Relaxed point defects in TiAl2O5 (P2/m)

Each is one defect in a periodic cell, named by the atoms that it adds and removes. Nearby atoms may have rearranged, and its site needn't be the most stable one. Unless it was free, the lattice is the bulk crystal's, which may come from another functional.

One interstitial He atom (Al24HeO60Ti12), relaxed in r2SCAN with the lattice free:
97
Lattice="-0.0001 -8.8028 -0.0001 -10.2656 -17.6058 0.0357 1.7623 -8.8029 -10.9438" pbc="T T T"
O -6.595 -29.351 -10.495
O -6.595 -26.404 -10.494
O -6.607 -23.476 -10.48
O -2.107 -22.008 -10.196
O -2.121 -19.075 -10.2
O -2.107 -16.142 -10.196
Al -5.543 -27.878 -10.051
Al -5.542 -24.94 -10.049
Al -5.541 -22.012 -10.049
O -8.656 -27.878 -9.69
O 1.537 -16.145 -9.705
O 1.537 -13.202 -9.705
Al -2.6 -20.544 -9.36
Al -2.6 -17.606 -9.36
Al -2.592 -14.674 -9.36
O -4.398 -23.476 -9.288
O -4.401 -20.544 -9.287
O -4.401 -17.606 -9.287
He -0.25 -10.272 -8.463
O -6.242 -27.878 -8.18
O -6.254 -24.944 -8.178
O -6.254 -22.008 -8.178
Al -8.033 -30.811 -8.058
Al -8.013 -27.878 -8.056
Al -8.033 -24.944 -8.058
O -1.978 -17.601 -7.707
O -1.955 -14.673 -7.713
O -1.978 -11.745 -7.707
Al -5.144 -23.476 -7.441
Al -5.139 -20.545 -7.442
Al -5.14 -17.605 -7.442
O -8.551 -29.341 -7.281
O -8.551 -26.414 -7.281
O -8.553 -23.476 -7.28
O -4.08 -22.013 -6.99
O -4.081 -19.075 -6.986
O -4.08 -16.136 -6.99
Ti -2.303 -19.077 -6.4
Ti -2.291 -16.142 -6.419
Ti -2.29 -13.21 -6.418
O -0.283 -13.204 -6.001
O -0.291 -10.271 -5.982
O -0.283 -7.338 -6.002
O -6.007 -23.476 -5.77
O -6.004 -20.542 -5.771
O -6.004 -17.607 -5.77
Ti 0.875 -11.747 -5.499
Ti 0.874 -8.813 -5.5
Ti 0.875 -5.879 -5.501
O -2.517 -17.606 -5.167
O -2.514 -14.674 -5.171
O -2.517 -11.741 -5.167
O -8.233 -27.877 -4.963
O -8.233 -24.942 -4.963
O -8.233 -22.009 -4.963
Ti -6.231 -22.011 -4.526
Ti -6.231 -19.077 -4.526
Ti -6.231 -16.142 -4.526
O -4.444 -19.075 -3.944
O -4.444 -16.14 -3.943
O -4.443 -13.207 -3.943
O 0.038 -11.741 -3.688
O 0.037 -8.802 -3.689
O 0.035 -5.87 -3.691
Al -3.376 -17.607 -3.496
Al -3.373 -14.673 -3.5
Al -3.375 -11.74 -3.496
O -6.564 -23.475 -3.229
O -6.564 -20.542 -3.228
O -6.564 -17.607 -3.228
Al -0.481 -10.272 -2.915
Al -0.477 -7.336 -2.906
Al -0.477 -4.405 -2.906
O -2.255 -13.205 -2.771
O -2.257 -10.272 -2.773
O -2.255 -7.338 -2.77
O -4.101 -17.607 -1.655
O -4.099 -14.673 -1.655
O -4.101 -11.739 -1.655
Al -5.909 -20.543 -1.588
Al -5.909 -17.607 -1.587
Al -5.905 -14.673 -1.589
O -10.024 -24.939 -1.27
O -10.024 -22.014 -1.27
O -10.024 -19.074 -1.28
Al -2.949 -13.204 -0.898
Al -2.951 -10.272 -0.898
Al -2.948 -7.34 -0.898
O -6.384 -19.075 -0.748
O -6.381 -16.139 -0.747
O -6.381 -13.208 -0.747
O -1.882 -11.735 -0.469
O -1.882 -8.809 -0.469
O -1.885 -5.87 -0.472
Ti -10.243 -26.411 -0.006
Ti -10.26 -23.476 0.011
Ti -10.242 -20.542 -0.007
